Relaxed structures from a DFT study of O in place of N at the 180° domain wall on (21-30) in wurtzite AlN

They can include metastable forms and reference structures, such as a clean host or a free molecule. Learned potentials proposed many of the starting structures, and made any amorphous part.

The defect with the wall at one place (Al108N107O, charge +1), relaxed in r2SCAN+rVV10:
216
Lattice="9.9454 0 0 0 8.2116 0 -0.0002 2.931 27.5021" pbc="T T T"
N 2.645 0.24 0.376
N 7.618 0.24 0.376
Al 4.56 0.251 0.381
Al 9.533 0.251 0.381
N 0.158 1.983 0.716
Al 2.074 1.97 0.717
N 5.131 1.983 0.716
Al 7.046 1.97 0.717
N 2.642 5.526 1.399
Al 4.562 5.529 1.404
N 7.615 5.526 1.399
Al 9.535 5.528 1.404
N 0.172 7.278 1.713
Al 2.059 7.272 1.702
N 5.145 7.278 1.713
Al 7.032 7.272 1.702
N 2.657 2.589 2.392
Al 4.547 2.588 2.384
N 7.629 2.589 2.392
Al 9.52 2.587 2.384
N 0.171 4.341 2.732
Al 2.062 4.345 2.721
N 5.144 4.341 2.732
Al 7.035 4.345 2.721
N 2.653 7.865 3.404
Al 4.549 7.868 3.404
N 7.625 7.865 3.405
Al 9.522 7.868 3.404
N 0.167 1.414 3.746
Al 2.065 1.412 3.74
N 5.139 1.414 3.746
Al 7.037 1.412 3.741
N 2.653 4.93 4.423
Al 4.55 4.931 4.419
N 7.626 4.93 4.424
Al 9.522 4.93 4.419
N 0.167 6.69 4.761
Al 2.066 6.691 4.751
N 5.14 6.691 4.76
Al 7.039 6.691 4.752
N 2.653 1.999 5.44
Al 4.551 1.999 5.432
N 7.626 1.999 5.441
Al 9.524 1.999 5.432
N 0.167 3.758 5.78
Al 2.065 3.758 5.769
N 5.14 3.758 5.779
Al 7.037 3.759 5.769
Al 4.551 7.278 6.446
Al 9.523 7.277 6.446
N 2.653 7.277 6.455
N 7.626 7.277 6.457
N 0.166 0.825 6.796
Al 2.064 0.825 6.784
N 5.139 0.825 6.795
Al 7.037 0.825 6.785
N 2.652 4.346 7.472
Al 4.55 4.346 7.462
N 7.625 4.345 7.473
Al 9.522 4.345 7.461
N 0.166 6.104 7.815
Al 2.065 6.104 7.798
N 5.138 6.105 7.812
Al 7.036 6.105 7.8
N 2.651 1.412 8.489
Al 4.549 1.412 8.477
N 7.624 1.412 8.49
Al 9.521 1.412 8.476
N 0.165 3.172 8.829
Al 2.064 3.171 8.811
N 5.136 3.172 8.827
Al 7.033 3.171 8.812
N 2.649 6.692 9.506
Al 4.548 6.694 9.492
N 7.624 6.691 9.51
Al 9.52 6.694 9.49
N 0.164 8.452 9.85
Al 2.063 8.452 9.831
N 5.136 8.452 9.845
Al 7.033 8.453 9.833
N 2.649 3.759 10.518
Al 4.548 3.758 10.507
N 7.62 3.759 10.519
Al 9.512 3.757 10.501
Al 2.065 5.515 10.84
Al 7.027 5.516 10.846
N 0.164 5.512 10.873
N 5.132 5.52 10.862
N 2.646 9.039 11.538
Al 4.548 9.037 11.528
N 7.624 9.041 11.543
Al 9.519 9.042 11.527
N 0.164 2.602 11.881
Al 2.065 2.586 11.854
N 5.132 2.588 11.877
Al 7.026 2.589 11.86
Al 4.542 6.109 12.539
Al 9.499 6.15 12.498
N 2.627 6.101 12.553
N 7.632 6.096 12.561
N 0.162 7.859 12.902
Al 2.063 7.871 12.885
N 5.131 7.86 12.889
Al 7.026 7.867 12.885
Al 9.5 3.121 13.556
N 2.633 3.181 13.562
Al 4.541 3.166 13.565
N 7.637 3.194 13.565
O 0.178 4.932 13.903
Al 2.132 4.931 13.904
N 5.119 4.929 13.903
Al 7.004 4.934 13.908
N 2.658 8.452 14.578
Al 4.546 8.456 14.589
N 7.627 8.457 14.578
Al 9.509 8.468 14.594
N 0.159 2.009 14.893
Al 2.084 1.987 14.897
N 5.121 1.994 14.891
Al 7.038 1.993 14.892
N 2.612 5.525 15.576
Al 4.548 5.546 15.584
N 7.641 5.535 15.556
Al 9.525 5.571 15.627
N 0.169 7.28 15.899
Al 2.084 7.275 15.919
N 5.127 7.271 15.913
Al 7.04 7.269 15.912
Al 0.266 2.593 16.688
N 2.175 2.581 16.667
Al 5.227 2.598 16.68
N 7.144 2.587 16.662
Al 2.743 4.309 17.026
N 4.655 4.333 17.001
Al 7.714 4.311 17.013
N 9.643 4.331 16.991
Al 0.262 7.876 17.708
N 2.178 7.869 17.686
Al 5.231 7.874 17.706
N 7.152 7.869 17.68
Al 2.764 9.615 18.008
N 4.648 9.623 18
Al 7.729 9.616 18.001
N 9.618 9.622 17.997
Al 0.275 4.934 18.689
N 2.162 4.934 18.68
Al 5.244 4.934 18.684
N 7.137 4.934 18.67
Al 2.759 6.69 19.026
N 4.649 6.686 19.018
Al 7.728 6.691 19.02
N 9.62 6.685 19.013
Al 0.27 10.211 19.708
N 2.166 10.209 19.691
Al 5.243 10.212 19.708
N 7.14 10.209 19.688
Al 2.756 3.755 20.045
N 4.653 3.759 20.029
Al 7.725 3.755 20.04
N 9.623 3.758 20.026
Al 0.268 7.274 20.722
N 2.164 7.274 20.709
Al 5.241 7.275 20.723
N 7.138 7.274 20.707
N 4.652 9.035 21.046
N 9.624 9.034 21.045
Al 2.753 9.034 21.056
Al 7.724 9.035 21.054
Al 0.266 4.342 21.733
N 2.164 4.343 21.724
Al 5.239 4.343 21.733
N 7.137 4.343 21.721
Al 2.753 6.101 22.072
N 4.65 6.101 22.064
Al 7.725 6.102 22.071
N 9.623 6.101 22.063
N 2.164 9.621 22.742
N 7.137 9.621 22.741
Al 0.265 9.62 22.751
Al 5.238 9.621 22.751
Al 2.754 3.169 23.084
N 4.651 3.17 23.079
Al 7.726 3.169 23.082
N 9.623 3.17 23.078
Al 0.267 6.688 23.763
N 2.164 6.685 23.758
Al 5.239 6.688 23.764
N 7.137 6.686 23.757
Al 2.755 8.444 24.099
N 4.651 8.446 24.098
Al 7.727 8.444 24.098
N 9.624 8.446 24.098
Al 0.269 3.754 24.781
N 2.16 3.759 24.771
Al 5.241 3.754 24.782
N 7.133 3.759 24.77
Al 2.757 5.512 25.12
N 4.647 5.511 25.112
Al 7.729 5.512 25.119
N 9.62 5.51 25.111
Al 0.272 9.04 25.801
N 2.158 9.033 25.79
Al 5.245 9.04 25.801
N 7.131 9.033 25.789
Al 2.741 10.783 26.099
N 4.662 10.785 26.104
Al 7.714 10.783 26.098
N 9.634 10.785 26.104
Al 0.257 6.129 26.786
N 2.172 6.117 26.787
Al 5.23 6.129 26.786
N 7.145 6.117 26.787
Al 2.744 7.848 27.122
Al 7.716 7.848 27.122
N 4.658 7.86 27.127
N 9.631 7.86 27.127

The defect with the wall at one place (Al108N107O, charge +1), relaxed in r2SCAN+rVV10:
216
Lattice="9.9454 0 0 0 8.2116 0 -0.0002 2.931 27.5021" pbc="T T T"
N 2.645 0.239 0.376
N 7.618 0.239 0.376
Al 4.56 0.251 0.381
Al 9.533 0.251 0.381
N 0.159 1.983 0.716
Al 2.074 1.97 0.717
N 5.131 1.983 0.716
Al 7.047 1.97 0.717
N 2.642 5.526 1.399
Al 4.563 5.529 1.405
N 7.615 5.526 1.399
Al 9.535 5.529 1.405
N 0.173 7.278 1.714
Al 2.059 7.272 1.702
N 5.146 7.278 1.713
Al 7.032 7.272 1.702
N 2.656 2.589 2.391
Al 4.547 2.588 2.383
N 7.629 2.589 2.392
Al 9.52 2.587 2.383
N 0.171 4.341 2.732
Al 2.062 4.345 2.721
N 5.144 4.341 2.732
Al 7.035 4.345 2.721
N 2.652 7.865 3.404
Al 4.549 7.868 3.404
N 7.625 7.865 3.405
Al 9.522 7.867 3.405
N 0.167 1.414 3.746
Al 2.065 1.412 3.74
N 5.139 1.414 3.745
Al 7.037 1.412 3.741
N 2.653 4.93 4.424
Al 4.55 4.93 4.42
N 7.626 4.93 4.424
Al 9.522 4.93 4.42
N 0.167 6.69 4.762
Al 2.066 6.69 4.752
N 5.14 6.69 4.761
Al 7.039 6.69 4.753
N 2.653 1.999 5.44
Al 4.551 1.999 5.432
N 7.626 1.999 5.441
Al 9.523 1.998 5.432
N 0.167 3.757 5.781
Al 2.065 3.758 5.769
N 5.139 3.758 5.78
Al 7.037 3.758 5.77
Al 4.551 7.278 6.446
Al 9.523 7.277 6.447
N 2.652 7.277 6.456
N 7.626 7.276 6.458
N 0.166 0.824 6.796
Al 2.064 0.825 6.784
N 5.139 0.825 6.795
Al 7.036 0.825 6.785
N 2.652 4.345 7.473
Al 4.549 4.345 7.462
N 7.625 4.345 7.475
Al 9.521 4.344 7.462
N 0.166 6.103 7.816
Al 2.064 6.104 7.799
N 5.138 6.105 7.813
Al 7.035 6.104 7.801
N 2.65 1.412 8.488
Al 4.549 1.412 8.476
N 7.624 1.412 8.49
Al 9.521 1.411 8.476
N 0.165 3.171 8.83
Al 2.063 3.171 8.813
N 5.136 3.172 8.828
Al 7.032 3.17 8.814
N 2.648 6.691 9.507
Al 4.548 6.693 9.493
N 7.624 6.69 9.512
Al 9.519 6.693 9.492
N 0.164 8.451 9.849
Al 2.062 8.451 9.829
N 5.136 8.452 9.843
Al 7.032 8.452 9.832
N 2.649 3.759 10.52
Al 4.548 3.758 10.509
N 7.619 3.759 10.522
Al 9.512 3.756 10.503
Al 2.064 5.515 10.841
Al 7.028 5.515 10.848
N 0.163 5.511 10.875
N 5.132 5.52 10.864
N 2.646 9.039 11.535
Al 4.547 9.037 11.525
N 7.623 9.04 11.54
Al 9.517 9.04 11.524
N 0.163 2.598 11.882
Al 2.064 2.585 11.858
N 5.131 2.586 11.878
Al 7.027 2.587 11.864
Al 4.542 6.109 12.543
Al 9.502 6.146 12.506
N 2.626 6.104 12.555
N 7.632 6.098 12.566
N 0.162 7.861 12.898
Al 2.063 7.876 12.883
N 5.131 7.863 12.887
Al 7.026 7.871 12.885
Al 9.501 3.122 13.553
N 2.626 3.176 13.566
Al 4.54 3.166 13.561
N 7.633 3.188 13.569
O 0.173 4.932 13.903
Al 2.135 4.931 13.901
N 5.113 4.931 13.905
Al 7.002 4.931 13.901
N 2.652 8.459 14.575
Al 4.546 8.451 14.584
N 7.624 8.461 14.577
Al 9.51 8.458 14.588
N 0.168 2.011 14.915
Al 2.063 1.995 14.933
N 5.136 1.998 14.913
Al 7.024 2.001 14.93
N 2.638 5.516 15.589
Al 4.539 5.526 15.613
N 7.639 5.515 15.579
Al 9.496 5.549 15.672
N 0.162 7.268 15.892
Al 2.085 7.277 15.908
N 5.121 7.268 15.907
Al 7.038 7.273 15.903
N 2.645 2.598 16.591
Al 4.561 2.611 16.597
N 7.615 2.602 16.59
Al 9.525 2.61 16.602
N 0.167 4.343 16.911
Al 2.083 4.326 16.939
N 5.127 4.347 16.926
Al 7.038 4.329 16.933
Al 0.264 7.879 17.698
N 2.174 7.864 17.677
Al 5.232 7.876 17.697
N 7.148 7.862 17.674
Al 2.75 9.594 18.035
N 4.664 9.609 18.019
Al 7.714 9.593 18.033
N 9.633 9.607 18.015
Al 0.261 4.942 18.722
N 2.177 4.938 18.699
Al 5.23 4.943 18.722
N 7.152 4.939 18.696
Al 2.761 6.685 19.019
N 4.646 6.691 19.016
Al 7.731 6.685 19.017
N 9.62 6.689 19.008
Al 0.273 10.21 19.7
N 2.163 10.212 19.693
Al 5.246 10.212 19.701
N 7.136 10.212 19.694
Al 2.758 3.757 20.038
N 4.649 3.754 20.032
Al 7.729 3.757 20.035
N 9.621 3.752 20.027
Al 0.27 7.28 20.721
N 2.166 7.277 20.704
Al 5.243 7.281 20.723
N 7.14 7.277 20.704
N 4.652 9.038 21.048
N 9.625 9.037 21.046
Al 2.755 9.035 21.059
Al 7.727 9.035 21.058
Al 0.269 4.341 21.735
N 2.165 4.341 21.722
Al 5.242 4.342 21.737
N 7.139 4.342 21.722
Al 2.753 6.102 22.068
N 4.652 6.102 22.061
Al 7.725 6.102 22.068
N 9.624 6.101 22.058
N 2.165 9.622 22.743
N 7.138 9.622 22.743
Al 0.266 9.621 22.751
Al 5.239 9.622 22.752
Al 2.755 3.171 23.083
N 4.651 3.171 23.08
Al 7.727 3.171 23.083
N 9.624 3.17 23.078
Al 0.267 6.688 23.761
N 2.165 6.686 23.756
Al 5.24 6.689 23.762
N 7.138 6.686 23.755
Al 2.755 8.444 24.099
N 4.652 8.446 24.098
Al 7.728 8.444 24.099
N 9.625 8.446 24.097
Al 0.269 3.755 24.782
N 2.161 3.759 24.771
Al 5.242 3.755 24.783
N 7.134 3.759 24.771
Al 2.757 5.513 25.119
N 4.648 5.511 25.111
Al 7.73 5.513 25.119
N 9.621 5.511 25.11
Al 0.272 9.04 25.801
N 2.159 9.033 25.789
Al 5.245 9.04 25.801
N 7.132 9.033 25.79
Al 2.742 10.783 26.099
N 4.662 10.786 26.104
Al 7.714 10.783 26.099
N 9.634 10.785 26.104
Al 0.258 6.13 26.785
N 2.173 6.117 26.786
Al 5.23 6.13 26.785
N 7.146 6.117 26.786
Al 2.744 7.848 27.122
Al 7.717 7.848 27.122
N 4.659 7.86 27.127
N 9.631 7.86 27.127
